Relaxed structures: Fm-3m Ir2P(110) on Fm-3m CaS(100)

3 cells of Ir2P(110) on 4 of CaS(100), with [001] along [001]; the film is strained by +2.8% and −3.1% in the plane and +0.8% along its normal. The learned potential PET-MAD placed the film on the substrate, for up to three pairs of terminations. DFT then relaxed up to 6 Å on each side of the interface, with the rest of the substrate held and the rest of the film rigid, and the same atoms of each slab alone.

The interface (28 Ca, 36 Ir, 18 P and 28 S atoms), relaxed in r2SCAN+rVV10:
110
Lattice="4.0193 4.0193 0 -8.0386 8.0386 0 0 0 43.2" pbc="T T F"
S -2.006 2.008 6.803
S -6.026 6.027 6.803
S -2.006 6.027 6.803
S -6.026 10.046 6.803
Ca -4.016 4.017 6.884
Ca 0.003 4.017 6.884
Ca -8.035 8.036 6.884
Ca -4.016 8.036 6.884
Ca -2.007 2.009 9.643
Ca -6.027 6.028 9.643
Ca -2.007 6.028 9.643
Ca -6.027 10.047 9.643
S 0 -0.001 9.677
S -4.019 4.019 9.677
S 0 4.019 9.677
S -4.019 8.038 9.677
Ca 0 0 12.5
S -2.01 2.01 12.5
S 2.01 2.01 12.5
Ca -4.019 4.019 12.5
Ca 0 4.019 12.5
S -6.029 6.029 12.5
S -2.01 6.029 12.5
Ca -4.019 8.039 12.5
S 0 0 15.342
Ca -2.01 2.01 15.342
Ca 2.01 2.01 15.342
S -4.019 4.019 15.342
S 0 4.019 15.342
Ca -6.029 6.029 15.342
Ca -2.01 6.029 15.342
S -4.019 8.039 15.342
Ca 0 0 18.184
S -2.01 2.01 18.184
S 2.01 2.01 18.184
Ca -4.019 4.019 18.184
Ca 0 4.019 18.184
S -6.029 6.029 18.184
S -2.01 6.029 18.184
Ca -4.019 8.039 18.184
S 0 0.001 20.966
Ca 2.012 2.012 20.969
S -0.02 4.035 21.011
Ca -2.022 6.016 21.024
Ca 2.015 6.016 21.028
S -4.003 8.018 21.01
Ca -2.024 10.055 21.029
S -0.015 8.024 21.058
S -6.03 10.044 23.669
Ca 0.024 0.026 23.773
Ca 0.011 3.968 23.833
Ca -4.069 8.048 23.83
S -1.942 1.969 23.944
S -2.065 5.974 23.895
S -6.072 6.098 23.945
Ca -0.002 8.038 23.909
Ir 2.587 5.347 26.339
Ir -2.708 10.637 26.338
Ir -2.133 5.922 26.36
P 3.016 3.03 26.596
Ir 0.649 3.323 26.639
Ir -4.736 8.698 26.634
P 0.225 5.594 26.662
Ir -0.181 7.874 26.739
P -2.462 8.277 26.662
Ir 3.961 3.975 28.449
P -0.405 2.267 28.476
Ir -0.809 4.639 28.518
P -3.11 4.945 28.494
Ir -3.416 7.247 28.518
P -5.787 7.649 28.476
Ir 1.946 1.96 28.575
Ir 1.307 6.56 28.552
Ir -1.494 9.361 28.552
P 2.905 2.921 30.541
Ir 0.538 3.271 30.497
Ir 2.601 5.243 30.519
P 0.248 5.619 30.536
Ir -2.085 5.97 30.528
Ir -0.068 7.986 30.474
P -2.435 8.303 30.536
Ir -4.783 8.593 30.497
Ir -2.811 10.655 30.519
Ir 1.921 1.939 32.507
P -0.431 2.267 32.477
Ir 3.916 3.932 32.507
Ir -0.759 4.618 32.507
P -3.111 4.946 32.477
Ir 1.236 6.611 32.507
Ir -3.438 7.298 32.507
P -5.79 7.626 32.477
Ir -1.443 9.291 32.507
P 2.921 2.934 34.539
Ir 0.57 3.261 34.466
Ir 2.592 5.283 34.466
P 0.241 5.613 34.539
Ir -2.11 5.94 34.466
Ir -0.088 7.963 34.466
P -2.438 8.293 34.539
Ir -4.789 8.62 34.466
Ir -2.767 10.642 34.466
Ir 1.936 1.945 36.44
P -0.426 2.266 36.406
Ir 3.92 3.929 36.438
Ir -0.744 4.625 36.44
P -3.106 4.946 36.406
Ir 1.241 6.609 36.438
Ir -3.423 7.304 36.44
P -5.785 7.625 36.406
Ir -1.439 9.288 36.438

The strained slab of Fm-3m Ir2P(110) alone (36 Ir and 18 P atoms), relaxed in r2SCAN+rVV10:
54
Lattice="4.0193 4.0193 0 -8.0386 8.0386 0 0 0 23.04" pbc="T T F"
P 2.914 2.93 6.592
Ir 0.569 3.264 6.599
Ir 2.581 5.276 6.599
P 0.235 5.609 6.592
Ir -2.111 5.944 6.599
Ir -0.098 7.956 6.599
P -2.445 8.289 6.592
Ir -4.79 8.623 6.599
Ir -2.778 10.635 6.599
Ir 1.915 1.931 8.548
P -0.436 2.26 8.529
Ir 3.911 3.927 8.549
Ir -0.765 4.611 8.548
P -3.116 4.939 8.529
Ir 1.232 6.606 8.549
Ir -3.444 7.29 8.548
P -5.795 7.619 8.529
Ir -1.448 9.286 8.549
P 2.912 2.929 10.54
Ir 0.563 3.26 10.524
Ir 2.581 5.277 10.524
P 0.232 5.608 10.54
Ir -2.116 5.94 10.524
Ir -0.099 7.957 10.524
P -2.447 8.288 10.54
Ir -4.796 8.619 10.524
Ir -2.778 10.636 10.524
Ir 1.912 1.932 12.52
P -0.44 2.26 12.49
Ir 3.907 3.925 12.52
Ir -0.768 4.612 12.52
P -3.119 4.94 12.49
Ir 1.228 6.605 12.52
Ir -3.447 7.291 12.52
P -5.799 7.619 12.49
Ir -1.452 9.284 12.52
Ir 0.561 3.254 14.479
Ir 2.583 5.277 14.479
Ir -2.119 5.934 14.479
Ir -0.097 7.956 14.479
Ir -4.798 8.614 14.479
Ir -2.776 10.636 14.479
P 2.912 2.928 14.553
P 0.232 5.607 14.553
P -2.447 8.287 14.553
P -0.435 2.26 16.419
P -3.115 4.939 16.419
P -5.794 7.619 16.419
Ir 1.927 1.939 16.453
Ir 3.911 3.923 16.451
Ir -0.753 4.618 16.453
Ir 1.232 6.602 16.451
Ir -3.432 7.298 16.453
Ir -1.448 9.282 16.451
